Relaxed point defects in Sc2GeTe4 (C2/m)

Each is one defect in a periodic cell, named by the atoms that it adds and removes. Nearby atoms may have rearranged, and its site needn't be the most stable one. Unless it was free, the lattice is the bulk crystal's, which may come from another functional.

Te in place of one Sc atom (Ge8Sc15Te33, charge +1), loosely relaxed in r2SCAN+rVV10:
56
Lattice="1.2335 8.2761 -7.031 1.2335 -8.2761 -7.031 -14.0759 0 -0.0343" pbc="T T T"
Te -6.515 0 -13.265
Sc -1.427 0.002 -12.256
Te -3.258 -2.078 -11.451
Te -10.293 -0.003 -11.505
Te -3.26 2.076 -11.448
Te -0.127 -4.139 -9.657
Te -7.085 -2.122 -9.713
Te -0.122 0.003 -9.66
Te -7.08 2.135 -9.718
Te -0.125 4.145 -9.657
Sc -9.028 4.187 -8.851
Sc -1.946 -6.197 -8.799
Sc -9.021 -4.182 -8.85
Sc -1.946 -2.068 -8.834
Te -8.783 0.003 -8.846
Sc -1.947 2.071 -8.833
Sc -1.946 6.198 -8.801
Te -10.955 -6.224 -7.961
Te -10.955 6.227 -7.957
Te -3.915 -4.133 -7.883
Te -10.934 -2.129 -7.898
Te -3.914 0 -7.891
Te -10.932 2.124 -7.897
Te -3.915 4.134 -7.884
Ge -12.827 -0.002 -7.095
Ge -5.814 -6.221 -7.031
Ge 1.21 -4.138 -7.016
Ge -5.763 -2.09 -6.964
Ge -5.762 2.09 -6.96
Ge 1.211 4.14 -7.01
Ge -5.815 6.224 -7.033
Te -0.705 -6.201 -6.165
Te -7.748 -4.153 -6.216
Te -0.695 -2.066 -6.193
Te -0.695 2.066 -6.194
Te -7.747 4.151 -6.22
Te -0.702 6.201 -6.165
Te -7.697 0.002 -6.102
Sc -9.703 -6.218 -5.331
Sc -2.636 -0.001 -5.273
Sc -9.701 6.215 -5.325
Sc -2.648 -4.133 -5.235
Sc -9.72 -2.111 -5.247
Sc -9.717 2.112 -5.243
Sc -2.649 4.131 -5.236
Te -11.523 -0.001 -4.455
Te -11.536 -4.176 -4.442
Te -4.479 -2.054 -4.409
Te -4.478 2.046 -4.408
Te -11.536 4.174 -4.438
Te -8.374 -2.081 -2.664
Te -8.371 2.081 -2.66
Te -1.367 0.003 -2.617
Sc -10.217 0 -1.857
Te -5.128 0 -0.846
Ge -0.034 0.002 -0.056

Te in place of one Sc atom (Ge8Sc15Te33, charge -1, atomic moments summing to 1.3 μB), loosely relaxed in r2SCAN+rVV10:
56
Lattice="1.2335 8.2761 -7.031 1.2335 -8.2761 -7.031 -14.0759 0 -0.0343" pbc="T T T"
Ge 2.438 -0.003 -14.017
Te -6.522 -0.002 -13.184
Sc -1.395 0 -12.305
Sc -8.512 -2.021 -12.232
Sc -8.503 2.001 -12.205
Te -10.462 -0.011 -11.563
Te -3.236 -2.069 -11.455
Te -3.234 2.064 -11.457
Te -6.938 -2.525 -9.796
Te -6.916 2.564 -9.79
Te -0.145 0.003 -9.656
Te -0.148 4.147 -9.651
Te -0.148 -4.144 -9.648
Te -8.089 0.032 -9.273
Sc -9.051 -4.221 -8.842
Sc -1.968 -2.069 -8.828
Sc -1.968 2.072 -8.828
Sc -9.047 4.23 -8.843
Te -10.935 -6.226 -7.868
Te -3.905 -4.153 -7.867
Te -10.912 -2.081 -7.906
Te -3.949 0.003 -7.93
Te -10.91 2.09 -7.905
Te -3.9 4.157 -7.861
Te -10.94 6.228 -7.886
Ge -12.749 -4 -7.086
Ge -12.765 0.002 -7.129
Ge -12.753 3.999 -7.08
Ge -5.834 -6.188 -7.029
Ge -5.832 6.188 -7.026
Ge -5.852 -2.082 -6.93
Ge -5.85 2.077 -6.919
Te -0.732 -6.221 -6.207
Te -7.771 -4.133 -6.231
Te -0.702 -2.066 -6.205
Te -0.705 2.072 -6.205
Te -7.771 4.139 -6.226
Te -0.732 6.222 -6.211
Te -7.65 0.003 -5.978
Sc -9.697 -2.057 -5.261
Sc -2.658 0 -5.3
Sc -9.698 2.058 -5.26
Sc -2.616 -4.173 -5.245
Sc -2.614 4.175 -5.243
Te -11.539 -4.137 -4.435
Te -4.473 -2.088 -4.445
Te -11.537 -0.001 -4.425
Te -4.47 2.086 -4.442
Te -11.549 4.127 -4.435
Te -1.414 0.002 -2.693
Te -8.377 -2.007 -2.636
Te -8.38 2.024 -2.632
Sc -3.209 -2.053 -1.799
Sc -10.246 0.005 -1.782
Sc -3.208 2.053 -1.794
Te -5.174 0.001 -0.864

Te in place of one Sc atom (Ge8Sc15Te33, charge -3), relaxed in r2SCAN+rVV10:
56
Lattice="1.2335 8.2761 -7.031 1.2335 -8.2761 -7.031 -14.0759 0 -0.0343" pbc="T T T"
Ge -11.511 -0.122 -13.947
Te -6.545 -0.04 -13.183
Sc -8.532 -2.096 -12.255
Sc -1.378 -0.012 -12.323
Sc -8.531 1.949 -12.195
Te -3.173 2.036 -11.479
Te -3.255 -2.062 -11.444
Te -10.397 -0.105 -11.448
Te -6.506 2.833 -10.456
Te -7.074 -2.313 -9.809
Te -0.147 -4.137 -9.639
Te -0.165 -0.008 -9.631
Te -0.134 4.132 -9.628
Te -7.991 1.109 -8.966
Sc -9.01 -4.134 -8.89
Sc -8.851 3.891 -8.929
Sc -2.001 -2.085 -8.816
Sc -1.983 2.076 -8.82
Te -10.956 -6.205 -7.861
Te -3.918 -4.161 -7.873
Te -10.932 -2.062 -7.881
Te -3.92 0.014 -7.92
Te -3.901 4.146 -7.865
Te -10.93 6.112 -7.9
Te -11.065 2.11 -7.824
Ge -6.016 -2.009 -7.263
Ge -5.854 -6.213 -7.084
Ge -12.756 -4.028 -7.095
Ge -12.807 -0.007 -7.1
Ge -5.838 6.126 -7.061
Ge -12.841 4.015 -6.998
Ge -6.145 1.821 -6.911
Te -7.753 -4.013 -6.336
Te -0.724 -6.247 -6.22
Te -0.733 -2.078 -6.191
Te -0.762 2.053 -6.177
Te -7.776 4.088 -6.213
Te -0.761 6.21 -6.197
Te -7.602 -0.111 -5.629
Sc -2.598 -4.179 -5.249
Sc -9.736 -2.087 -5.24
Sc -2.714 -0.035 -5.23
Sc -9.705 1.992 -5.249
Sc -2.661 4.16 -5.237
Te -11.552 -4.189 -4.401
Te -4.481 -2.146 -4.445
Te -11.564 -0.035 -4.398
Te -4.482 2.084 -4.413
Te -11.568 4.069 -4.413
Te -1.415 -0.002 -2.674
Te -8.485 -2.025 -2.558
Te -8.453 2.008 -2.589
Sc -3.231 -2.081 -1.836
Sc -3.22 2.043 -1.811
Sc -10.318 -0.016 -1.718
Te -5.197 -0.01 -0.869

Te in place of one Sc atom (Ge8Sc15Te33, charge -5), loosely relaxed in r2SCAN+rVV10:
56
Lattice="1.2335 8.2761 -7.031 1.2335 -8.2761 -7.031 -14.0759 0 -0.0343" pbc="T T T"
Ge -11.474 -0.003 -13.855
Te -6.544 -0.002 -13.256
Sc -1.439 -0.001 -12.319
Sc -8.492 2.107 -12.296
Te -3.259 -2.065 -11.476
Te -3.26 2.061 -11.477
Te -10.25 -0.002 -11.434
Te -7.001 -2.414 -9.975
Te -6.995 2.421 -9.973
Te -0.136 -4.096 -9.673
Te -0.232 0.004 -9.653
Te -0.133 4.102 -9.673
Sc -9.018 -4.06 -8.975
Sc -9.022 4.053 -8.963
Sc -2.034 -2.086 -8.829
Sc -2.035 2.093 -8.826
Te -10.978 -6.187 -7.953
Te -11.098 -2.162 -8.042
Te -11.096 2.158 -8.044
Te -10.981 6.185 -7.956
Te -3.871 -4.181 -7.893
Te -3.883 0.001 -7.873
Te -3.871 4.182 -7.89
Te -8.543 -0.003 -7.838
Ge -5.841 -6.139 -7.155
Ge -12.762 -0.006 -7.153
Ge -5.844 6.169 -7.166
Ge -12.828 -4.05 -7.069
Ge -6.391 1.601 -7.059
Ge -12.831 4.049 -7.077
Ge -6.385 -1.604 -7.043
Te -7.751 -4.063 -6.336
Te -7.749 4.064 -6.328
Te -0.73 -6.267 -6.154
Te -0.728 -2.077 -6.217
Te -0.73 2.079 -6.215
Te -0.726 6.267 -6.154
Sc -9.44 -1.815 -5.531
Sc -9.444 1.827 -5.526
Sc -2.612 -4.213 -5.271
Sc -2.613 4.212 -5.271
Sc -9.729 6.167 -5.269
Sc -2.639 -0.001 -5.211
Te -7.125 0.002 -4.823
Te -11.417 -3.963 -4.572
Te -11.426 3.966 -4.571
Te -11.424 0 -4.548
Te -4.354 -2.155 -4.416
Te -4.349 2.149 -4.415
Te -8.546 -2.072 -2.575
Te -1.355 0.002 -2.646
Te -8.538 2.069 -2.572
Sc -3.17 -2.079 -1.807
Sc -3.167 2.079 -1.808
Sc -10.33 0.001 -1.75
Te -5.17 -0.001 -0.907

Te in place of one Sc atom (Ge8Sc15Te33, charge -2, atomic moments summing to 0.6 μB), loosely relaxed in r2SCAN+rVV10:
56
Lattice="1.2335 8.2761 -7.031 1.2335 -8.2761 -7.031 -14.0759 0 -0.0343" pbc="T T T"
Ge 2.399 -0.014 -14.001
Te -6.486 -0.003 -13.255
Sc -1.397 0.001 -12.313
Sc -8.493 -1.904 -12.105
Sc -8.482 1.875 -12.059
Te -3.238 -2.066 -11.454
Te -10.607 -0.022 -11.541
Te -3.239 2.061 -11.459
Te -6.91 -2.635 -9.766
Te -6.861 2.708 -9.758
Te -0.159 0.004 -9.652
Te -0.146 -4.141 -9.638
Te -7.933 0.072 -9.619
Te -0.147 4.146 -9.647
Sc -9.064 -4.246 -8.827
Sc -1.98 -2.066 -8.823
Sc -1.981 2.07 -8.826
Sc -9.058 4.251 -8.826
Te -3.896 -4.146 -7.862
Te -10.894 -2.074 -7.912
Te -3.948 0.002 -7.936
Te -10.896 2.081 -7.911
Te -10.91 -6.251 -7.793
Te -3.882 4.152 -7.848
Te -10.919 6.247 -7.818
Ge -12.709 -4.001 -7.069
Ge -12.762 -0.002 -7.121
Ge -12.716 3.993 -7.066
Ge -5.834 -6.162 -7.049
Ge -5.954 -2.063 -6.971
Ge -5.94 2.054 -6.952
Ge -5.832 6.161 -7.042
Te -0.75 -6.216 -6.224
Te -7.783 -4.142 -6.222
Te -0.698 -2.066 -6.208
Te -0.7 2.07 -6.208
Te -7.779 4.147 -6.216
Te -0.753 6.216 -6.226
Te -7.655 0.002 -5.95
Sc -9.682 -2.036 -5.277
Sc -2.674 -0.003 -5.301
Sc -9.682 2.036 -5.279
Sc -2.618 -4.174 -5.238
Sc -2.612 4.175 -5.23
Te -4.478 -2.098 -4.454
Te -4.472 2.092 -4.45
Te -11.499 -4.143 -4.426
Te -11.548 0 -4.431
Te -11.51 4.131 -4.431
Te -1.423 0.005 -2.714
Te -8.386 -1.993 -2.628
Te -8.388 2.004 -2.627
Sc -3.223 -2.053 -1.826
Sc -10.269 0.005 -1.778
Sc -3.223 2.054 -1.819
Te -5.174 0.001 -0.869

Te in place of one Sc atom (Ge8Sc15Te33, charge -4, atomic moments summing to 0.6 μB), loosely relaxed in r2SCAN+rVV10:
56
Lattice="1.2335 8.2761 -7.031 1.2335 -8.2761 -7.031 -14.0759 0 -0.0343" pbc="T T T"
Ge -11.474 -0.003 -13.855
Te -6.548 0 -13.266
Sc -1.44 0.001 -12.32
Te -3.263 -2.067 -11.475
Te -3.264 2.064 -11.475
Te -10.254 0.002 -11.428
Te -7.007 -2.377 -9.96
Te -7.001 2.377 -9.959
Te -0.138 -4.104 -9.673
Te -0.236 0.003 -9.656
Te -0.136 4.107 -9.676
Sc -9.033 -4.07 -8.966
Sc -9.032 4.067 -8.955
Sc -2.034 -2.088 -8.821
Sc -2.035 2.092 -8.819
Te -10.978 -6.206 -7.973
Te -11.079 -2.166 -8.028
Te -11.08 2.165 -8.03
Te -10.979 6.204 -7.974
Te -3.877 -4.178 -7.895
Te -8.521 -0.002 -7.879
Te -3.905 0 -7.875
Te -3.878 4.179 -7.894
Ge -5.815 -6.158 -7.143
Ge -12.823 -4.075 -7.084
Ge -12.794 0 -7.142
Ge -12.827 4.074 -7.09
Ge -5.819 6.177 -7.146
Ge -6.377 -1.634 -7.004
Ge -6.38 1.638 -7.02
Te -7.746 -4.095 -6.317
Te -7.746 4.095 -6.306
Te -0.729 -6.263 -6.16
Te -0.712 -2.082 -6.214
Te -0.715 2.082 -6.212
Te -0.727 6.266 -6.158
Sc -9.463 -1.857 -5.525
Sc -9.462 1.861 -5.523
Sc -9.738 -6.178 -5.288
Sc -2.616 -4.206 -5.272
Sc -2.617 4.205 -5.273
Sc -9.743 6.178 -5.286
Sc -2.632 -0.002 -5.22
Te -7.148 0.004 -4.816
Te -11.426 -3.973 -4.564
Te -11.416 -0.001 -4.56
Te -11.435 3.974 -4.564
Te -4.361 -2.146 -4.425
Te -4.36 2.139 -4.425
Te -8.511 -2.084 -2.588
Te -1.36 0.001 -2.65
Te -8.504 2.083 -2.59
Sc -3.175 -2.079 -1.811
Sc -10.307 0.002 -1.775
Sc -3.174 2.078 -1.812
Te -5.174 0 -0.909

Te in place of one Sc atom (Ge8Sc15Te33, charge -6, atomic moments summing to 0.6 μB), loosely relaxed in r2SCAN+rVV10:
56
Lattice="1.2335 8.2761 -7.031 1.2335 -8.2761 -7.031 -14.0759 0 -0.0343" pbc="T T T"
Ge -11.476 -0.001 -13.851
Te -6.541 -0.002 -13.262
Sc -1.43 0 -12.316
Te -3.252 -2.063 -11.474
Te -3.252 2.061 -11.473
Te -10.252 -0.003 -11.436
Te -7.02 -2.401 -9.96
Te -7.013 2.407 -9.958
Te -0.131 -4.098 -9.673
Te -0.185 0.006 -9.681
Te -0.127 4.104 -9.675
Sc -9.022 -4.07 -8.974
Sc -9.025 4.064 -8.961
Sc -2.015 -2.058 -8.824
Sc -2.016 2.065 -8.821
Te -11.103 2.172 -8.052
Te -10.993 -6.197 -7.96
Te -11.103 -2.175 -8.049
Te -10.996 6.191 -7.964
Te -3.855 -4.171 -7.892
Te -3.812 0.001 -7.888
Te -3.855 4.172 -7.894
Te -8.604 -0.001 -7.843
Ge -5.855 -6.126 -7.15
Ge -5.857 6.148 -7.16
Ge -12.821 -4.056 -7.053
Ge -12.744 -0.003 -7.136
Ge -12.825 4.056 -7.059
Ge -6.484 -1.541 -7.016
Ge -6.489 1.54 -7.035
Te -7.78 -4.143 -6.337
Te -7.776 4.142 -6.33
Te -0.73 -6.265 -6.16
Te -0.714 -2.077 -6.206
Te -0.715 2.079 -6.204
Te -0.726 6.265 -6.159
Sc -9.396 -1.786 -5.556
Sc -9.4 1.793 -5.553
Sc -9.726 -6.164 -5.271
Sc -2.608 -4.209 -5.265
Sc -2.61 4.21 -5.266
Sc -9.731 6.16 -5.275
Sc -2.632 -0.001 -5.226
Te -7.121 0.006 -4.801
Te -11.409 -3.95 -4.573
Te -11.419 3.948 -4.574
Te -11.421 -0.001 -4.543
Te -4.352 -2.152 -4.423
Te -4.347 2.147 -4.423
Te -1.357 0.002 -2.653
Te -8.542 -2.071 -2.575
Te -8.535 2.067 -2.572
Sc -3.173 -2.081 -1.812
Sc -10.331 -0.001 -1.757
Sc -3.172 2.082 -1.814
Te -5.146 -0.001 -0.904

Te in place of one Ge atom (Ge7Sc16Te33, charge +1, atomic moments summing to 0.7 μB), relaxed in r2SCAN+rVV10:
56
Lattice="1.2335 8.2761 -7.031 1.2335 -8.2761 -7.031 -14.0759 0 -0.0343" pbc="T T T"
Te -6.473 -0.018 -13.269
Sc -8.388 2.075 -12.303
Sc -1.434 0.053 -12.245
Te -3.218 -2.074 -11.459
Te -10.207 -0.044 -11.505
Te -3.28 2.101 -11.43
Te -0.108 -4.139 -9.65
Te -7.139 -2.044 -9.682
Te -0.086 0.019 -9.673
Te -7.083 1.974 -9.704
Te -0.119 4.183 -9.664
Sc -8.948 -4.091 -8.891
Sc -1.923 -2.055 -8.852
Sc -8.871 4.047 -8.882
Sc -2.008 -6.134 -8.795
Sc -8.973 -0.003 -8.787
Sc -1.924 2.086 -8.845
Te -10.773 6.047 -7.97
Te -10.919 -6.215 -7.918
Te -3.934 -4.095 -7.901
Te -10.929 -2.081 -7.91
Te -3.872 -0.009 -7.913
Te -10.916 2.048 -7.915
Te -3.875 4.13 -7.867
Ge -5.815 -2.06 -7.057
Ge -12.807 4.136 -7.102
Ge -5.8 6.222 -7.053
Ge -5.801 -6.229 -7.049
Ge 1.202 -4.137 -6.998
Ge 1.235 -0.001 -7.034
Ge -5.786 2.052 -7.044
Te -7.73 -4.132 -6.236
Te -0.69 -2.05 -6.186
Te -7.73 0.003 -6.187
Te -0.675 2.076 -6.194
Te -7.668 4.089 -6.202
Te -0.686 6.213 -6.185
Te -0.837 -6.048 -6.134
Sc -9.683 -2.089 -5.256
Sc -2.631 0.002 -5.312
Sc -9.598 6.128 -5.307
Sc -2.735 -4.049 -5.221
Sc -9.683 2.051 -5.247
Sc -2.658 4.088 -5.21
Te -11.487 -4.187 -4.439
Te -4.518 -1.976 -4.395
Te -11.522 -0.021 -4.426
Te -4.466 2.041 -4.417
Te -11.503 4.135 -4.448
Te -8.325 -2.103 -2.671
Te -1.399 0.043 -2.593
Te -8.388 2.073 -2.638
Sc -10.171 -0.056 -1.857
Sc -3.214 -2.079 -1.798
Te -5.129 0.013 -0.835
Te 0.001 0 0

Sc in place of one Te atom (Ge8Sc17Te31, charge +1), loosely relaxed in r2SCAN+rVV10:
56
Lattice="1.2335 8.2761 -7.031 1.2335 -8.2761 -7.031 -14.0759 0 -0.0343" pbc="T T T"
Ge -6.581 0.145 -13.287
Sc -1.382 0.03 -12.362
Te -10.112 0.025 -11.594
Te -3.29 2.09 -11.57
Te -3.27 -2.047 -11.531
Sc -5.204 0.061 -10.756
Te -7.081 -2.032 -9.754
Te -0.115 4.195 -9.752
Te -0.133 -4.11 -9.733
Te -0.114 0.038 -9.734
Te -7.092 2.108 -9.732
Sc -8.949 -4.206 -8.915
Sc -1.95 -2.053 -8.867
Sc -8.981 0.033 -8.886
Sc -1.945 2.13 -8.916
Sc -8.995 4.211 -8.943
Te -10.924 -6.157 -8
Te -3.867 -4.102 -7.951
Te -10.903 -2.036 -8.033
Te -3.925 0.036 -8.001
Te -10.871 2.104 -7.975
Te -10.854 6.261 -7.957
Te -3.848 4.165 -7.942
Ge 1.241 -4.125 -7.145
Ge -12.779 -0.01 -7.134
Ge 1.204 4.111 -7.133
Ge -6.126 6.648 -7.106
Ge -5.747 -2.184 -6.995
Ge -5.76 2.249 -6.991
Te -7.711 -4.086 -6.288
Te -7.712 0.033 -6.283
Te -0.671 2.085 -6.261
Te -7.693 4.226 -6.296
Te -0.661 -6.179 -6.223
Te -0.675 -2.016 -6.248
Te -0.647 6.229 -6.205
Sc -9.565 -6.112 -5.415
Sc -2.629 -4.075 -5.355
Sc -9.652 -2.038 -5.372
Sc -2.599 0.024 -5.28
Sc -9.626 2.037 -5.265
Sc -2.603 4.108 -5.337
Sc -9.65 6.158 -5.333
Te -11.478 -4.122 -4.52
Te -4.451 -2.036 -4.478
Te -11.514 0.028 -4.49
Te -4.452 2.083 -4.482
Te -11.478 4.157 -4.51
Te -8.353 -2.054 -2.736
Te -1.359 0.049 -2.675
Te -8.319 2.084 -2.669
Sc -10.152 0.044 -1.871
Sc -3.205 -2.013 -1.783
Sc -3.216 2.099 -1.798
Te -5.099 0.039 -0.906
Ge -0.023 0.016 -0.061

Sc in place of one Te atom (Ge8Sc17Te31, charge +3), loosely relaxed in r2SCAN+rVV10:
56
Lattice="1.2335 8.2761 -7.031 1.2335 -8.2761 -7.031 -14.0759 0 -0.0343" pbc="T T T"
Ge -10.935 -0.084 -13.357
Te -6.484 0.045 -13.221
Sc -1.415 0.047 -12.325
Te -3.217 -2.036 -11.479
Te -3.237 2.083 -11.476
Sc 1.734 -2.163 -10.568
Te -0.077 -4.149 -9.68
Te -7.243 -1.986 -9.723
Te -0.004 0.038 -9.708
Te -7.203 2.082 -9.715
Te -0.082 4.18 -9.726
Sc -8.996 -4.119 -8.859
Sc -1.955 -2.027 -8.854
Sc -1.944 2.164 -8.88
Sc -8.982 4.173 -8.831
Sc -8.951 0.068 -8.739
Te -3.863 -4.111 -7.979
Te -10.962 -1.997 -8.001
Te -3.857 0.045 -7.956
Te -10.966 -6.232 -7.86
Te -10.934 2.088 -7.934
Te -3.857 4.199 -7.941
Te -10.975 6.28 -7.936
Ge 1.195 4.113 -7.211
Ge -5.759 -6.166 -7.097
Ge -5.703 -2.017 -7.147
Ge -5.731 2.106 -7.083
Ge -5.815 6.247 -7.029
Ge 1.192 0.057 -6.867
Ge 1.168 -4.243 -6.847
Te -0.691 -6.21 -6.22
Te -7.722 -4.061 -6.242
Te -0.694 -2.048 -6.235
Te -7.716 0.033 -6.184
Te -0.689 2.112 -6.245
Te -7.735 4.168 -6.199
Te -0.603 6.279 -6.195
Sc -9.545 -6.089 -5.353
Sc -9.597 6.241 -5.365
Sc -2.622 -4.147 -5.332
Sc -9.654 2.063 -5.278
Sc -2.654 4.167 -5.309
Sc -9.649 -2.039 -5.217
Sc -2.643 0.009 -5.235
Te -4.488 -2.08 -4.473
Te -11.538 4.227 -4.482
Te -11.492 -4.166 -4.447
Te -11.512 0.029 -4.437
Te -4.468 2.117 -4.447
Te -8.398 -2.028 -2.653
Te -1.318 0.022 -2.686
Te -8.407 2.116 -2.671
Sc -3.148 -1.992 -1.939
Sc -10.221 0.043 -1.789
Sc -3.17 1.967 -1.834
Te -5.12 0.007 -0.892

Sc in place of one Te atom (Ge8Sc17Te31, charge +5), loosely relaxed in r2SCAN+rVV10:
56
Lattice="1.2335 8.2761 -7.031 1.2335 -8.2761 -7.031 -14.0759 0 -0.0343" pbc="T T T"
Te -6.524 0.051 -13.182
Sc -1.444 0.016 -12.297
Te -3.242 -2.068 -11.461
Te -3.226 2.094 -11.467
Sc 1.649 -2.235 -10.507
Te -0.105 -4.226 -9.666
Te -7.217 -1.938 -9.702
Te 0.007 0.016 -9.704
Te -7.204 2.066 -9.699
Te -0.049 4.187 -9.722
Sc -8.962 -4.065 -8.875
Sc -1.955 -2.06 -8.856
Sc -1.917 2.171 -8.891
Sc -8.983 4.161 -8.843
Sc -8.891 0.082 -8.584
Te -3.878 -4.115 -7.965
Te -10.95 -1.978 -7.994
Te -3.835 0.036 -8.001
Te -3.881 4.176 -7.956
Te -10.916 2.067 -7.904
Te -10.905 -6.157 -7.843
Te -10.892 6.26 -7.826
Ge 1.25 4.127 -7.214
Ge -5.762 -6.181 -7.069
Ge -5.671 -2 -7.115
Ge -5.684 2.054 -7.062
Ge -5.803 6.22 -7.026
Ge -12.874 -4.169 -6.871
Ge 1.203 0.073 -6.861
Te -0.68 -6.2 -6.204
Te -7.671 -3.998 -6.249
Te -0.692 -2.046 -6.232
Te -0.685 2.115 -6.245
Te -7.663 4.072 -6.207
Te -0.651 6.22 -6.168
Te -7.666 0.03 -6.068
Sc -9.399 6.071 -5.363
Sc -9.443 -5.941 -5.342
Sc -2.64 -4.109 -5.308
Sc -2.627 0.026 -5.343
Sc -2.697 4.135 -5.319
Sc -9.653 -2.015 -5.173
Sc -9.672 2.033 -5.219
Te -4.454 -2.035 -4.456
Te -11.516 4.289 -4.472
Te -11.494 -4.155 -4.433
Te -11.547 0.025 -4.394
Te -4.456 2.065 -4.431
Te -1.306 0.018 -2.665
Te -8.382 -2.038 -2.629
Te -8.4 2.129 -2.644
Sc -3.176 -2.061 -1.88
Sc -10.206 0.037 -1.778
Sc -3.241 1.981 -1.78
Te -5.127 -0.015 -0.876
Ge -0.016 0.125 -0.284

Sc in place of one Te atom (Ge8Sc17Te31, charge -1), loosely relaxed in r2SCAN+rVV10:
56
Lattice="1.2335 8.2761 -7.031 1.2335 -8.2761 -7.031 -14.0759 0 -0.0343" pbc="T T T"
Ge -6.551 0.068 -13.234
Sc -1.366 0.04 -12.335
Te -3.236 -2.044 -11.525
Te -10.227 0.034 -11.526
Te -3.227 2.1 -11.518
Sc -5.26 0.042 -10.858
Te -0.126 -4.115 -9.711
Te -7.066 -2.022 -9.73
Te -0.102 0.015 -9.711
Te -7.082 2.089 -9.731
Te -0.095 4.188 -9.724
Sc -8.902 -4.18 -8.924
Sc -8.98 0.03 -8.885
Sc -1.926 2.112 -8.889
Sc -8.974 4.204 -8.93
Sc -1.941 -2.056 -8.836
Te -10.894 -6.185 -7.988
Te -10.896 -2.044 -8.003
Te -3.904 0.031 -7.994
Te -10.881 2.096 -7.974
Te -10.898 6.237 -7.998
Te -3.85 -4.104 -7.917
Te -3.826 4.154 -7.915
Ge -12.808 -8.246 -7.083
Ge -12.781 -4.135 -7.107
Ge -12.732 0.012 -7.074
Ge -12.776 4.196 -7.091
Ge -5.807 -2.218 -6.969
Ge -5.758 2.235 -6.995
Ge -6.115 6.684 -7.034
Te -7.732 -4.084 -6.271
Te -7.715 0.041 -6.28
Te -7.721 4.159 -6.306
Te -0.653 -6.173 -6.219
Te -0.648 -2.029 -6.223
Te -0.648 2.082 -6.239
Te -0.642 6.226 -6.203
Sc -9.532 -6.301 -5.418
Sc -9.564 6.313 -5.404
Sc -2.612 -4.077 -5.305
Sc -9.634 -2.031 -5.348
Sc -2.571 0.03 -5.286
Sc -9.642 2.093 -5.258
Sc -2.566 4.101 -5.324
Te -11.408 -4.179 -4.525
Te -4.432 -2.024 -4.467
Te -4.434 2.084 -4.481
Te -11.445 4.229 -4.481
Te -11.487 0.019 -4.448
Te -8.338 -2.058 -2.713
Te -1.357 0.048 -2.67
Te -8.308 2.109 -2.709
Sc -3.184 -2.024 -1.784
Sc -10.056 0.058 -1.762
Sc -3.213 2.096 -1.791
Te -5.06 0.028 -0.885

Sc in place of one Te atom (Ge8Sc17Te31, charge -3, atomic moments summing to 1.2 μB), loosely relaxed in r2SCAN+rVV10:
56
Lattice="1.2335 8.2761 -7.031 1.2335 -8.2761 -7.031 -14.0759 0 -0.0343" pbc="T T T"
Ge -6.588 0.102 -13.249
Sc -1.409 0.041 -12.324
Te -3.249 -2.073 -11.528
Te -10.248 0.029 -11.542
Te -3.259 2.124 -11.527
Sc -5.248 0.037 -10.874
Te -7.075 -2.042 -9.758
Te -7.067 2.091 -9.751
Te -0.121 -4.131 -9.717
Te -0.124 0.021 -9.721
Te -0.118 4.183 -9.729
Sc -8.954 4.157 -8.98
Sc -8.93 -4.148 -8.95
Sc -1.976 -2.051 -8.87
Sc -8.958 0.03 -8.936
Sc -1.963 2.116 -8.895
Te -10.905 -6.183 -8.008
Te -10.906 -2.04 -8.02
Te -3.93 0.035 -8.008
Te -10.893 2.094 -7.99
Te -10.901 6.232 -8.019
Te -3.864 -4.11 -7.935
Te -3.844 4.157 -7.932
Ge -12.797 -4.131 -7.142
Ge -12.767 0.021 -7.064
Ge -12.792 4.197 -7.123
Ge -5.819 -2.235 -6.977
Ge -5.78 2.262 -6.979
Ge -6.199 6.74 -7.031
Te -7.759 -4.087 -6.3
Te -7.731 0.041 -6.305
Te -0.672 2.082 -6.257
Te -7.746 4.163 -6.324
Te -0.667 -6.173 -6.241
Te -0.659 -2.033 -6.238
Te -0.655 6.224 -6.23
Sc -9.549 -6.298 -5.408
Sc -9.656 -2.026 -5.353
Sc -9.557 6.333 -5.434
Sc -2.62 -4.108 -5.323
Sc -2.599 0.028 -5.336
Sc -9.655 2.096 -5.285
Sc -2.61 4.159 -5.301
Te -11.445 -4.155 -4.547
Te -4.444 -2.031 -4.49
Te -11.501 0.033 -4.469
Te -4.45 2.08 -4.484
Te -11.447 4.238 -4.518
Te -8.349 -2.067 -2.754
Te -1.372 0.028 -2.69
Te -8.339 2.122 -2.735
Sc -3.221 -2.024 -1.792
Sc -3.219 2.082 -1.815
Sc -10.053 0.058 -1.734
Te -5.073 0.03 -0.896
Ge -14.043 0.029 -0.099
